Relaxed structures: Al0.0625Ga0.9375As0.4375Sb0.5625/In0.4375Ga0.5625As on InP(001)

Each layer is strained to the substrate's lattice, and an alloy is one quasirandom cell.

A superlattice of the two layers (Al2As35Ga36In10Sb13), relaxed in r2SCAN:
96
Lattice="8.3226 0 0 0 8.3226 0 0 0 35.1814" pbc="T T T"
Ga 4.17 4.213 0.734
Ga 8.311 4.174 0.706
Ga 0.077 8.309 0.77
Ga 4.094 8.278 0.781
As 2.091 8.303 2.231
Sb 2.08 4.172 2.279
Sb 6.24 4.197 2.314
Sb 6.241 8.288 2.27
Al 2.171 1.949 3.714
Ga 6.153 2.054 3.804
Ga 2.08 6.349 3.774
Ga 6.249 6.273 3.902
As 4.139 2.022 5.209
As 0.027 6.308 5.225
As 4.138 6.286 5.208
Sb 0.012 2.039 5.25
Ga 4.144 4.16 6.504
Ga 0.017 4.287 6.608
Ga 4.158 8.307 6.679
Ga 0 8.221 6.784
Sb 2.111 4.189 8.127
Sb 6.213 4.192 8.119
As 2.109 8.279 8.116
As 6.212 8.277 8.114
Ga 2.08 1.969 9.522
Ga 6.247 1.956 9.542
Ga 2.175 6.339 9.635
Ga 6.142 6.353 9.652
Sb 0.02 2.016 11.129
Sb 4.148 2.034 11.096
Sb 0.012 6.297 11.146
As 4.145 6.314 11.093
Ga 4.16 4.285 12.472
Ga 0.004 4.153 12.643
Ga 4.087 8.221 12.641
Ga 0.113 8.321 12.806
Sb 2.152 4.18 14.135
Sb 6.176 4.189 14.135
As 2.164 8.278 14.194
Sb 6.196 8.298 14.185
Al 2.26 1.975 15.611
Ga 6.06 2.087 15.693
Ga 2.131 6.306 15.703
Ga 6.211 6.238 15.767
Sb 0.011 2.072 16.979
As 0.012 6.26 17.012
As 4.134 2.06 17.228
As 4.168 6.259 17.183
Ga 4.154 4.19 18.58
Ga 4.175 8.293 18.636
In 0.001 4.247 18.654
In 8.295 8.245 18.686
As 6.115 4.172 20.09
As 2.202 4.258 20.061
As 2.181 8.226 20.091
As 6.128 8.315 20.163
In 2.126 2.096 21.54
Ga 6.177 2.108 21.503
Ga 2.151 6.227 21.516
Ga 6.169 6.218 21.505
As 8.315 6.157 22.792
As 8.199 2.179 22.909
As 4.271 2.081 23.05
As 4.166 6.239 22.958
Ga 8.275 4.207 24.315
In 8.282 8.292 24.339
Ga 4.189 4.192 24.353
Ga 4.202 8.291 24.361
As 2.079 4.164 25.643
As 2.187 0.007 25.738
As 6.224 4.268 25.762
As 6.135 8.224 25.856
In 2.152 2.114 27.282
In 6.185 2.109 27.282
In 2.141 6.218 27.274
Ga 6.185 6.222 27.271
As 8.214 6.237 28.628
As 0.005 2.088 28.746
As 4.277 6.218 28.845
As 4.174 2.102 28.97
In 8.284 8.286 30.236
Ga 4.216 4.2 30.308
In 8.272 4.201 30.255
Ga 4.207 8.284 30.267
As 2.171 8.211 31.648
As 2.165 4.278 31.658
As 6.158 0.004 31.784
As 6.163 4.162 31.836
In 2.116 2.084 33.09
Ga 2.103 6.243 33.111
Ga 6.197 2.06 33.195
Ga 6.22 6.267 33.17
As 0.022 6.259 34.503
As 4.139 6.258 34.528
As 8.259 2.064 34.569
As 4.218 2.072 34.651
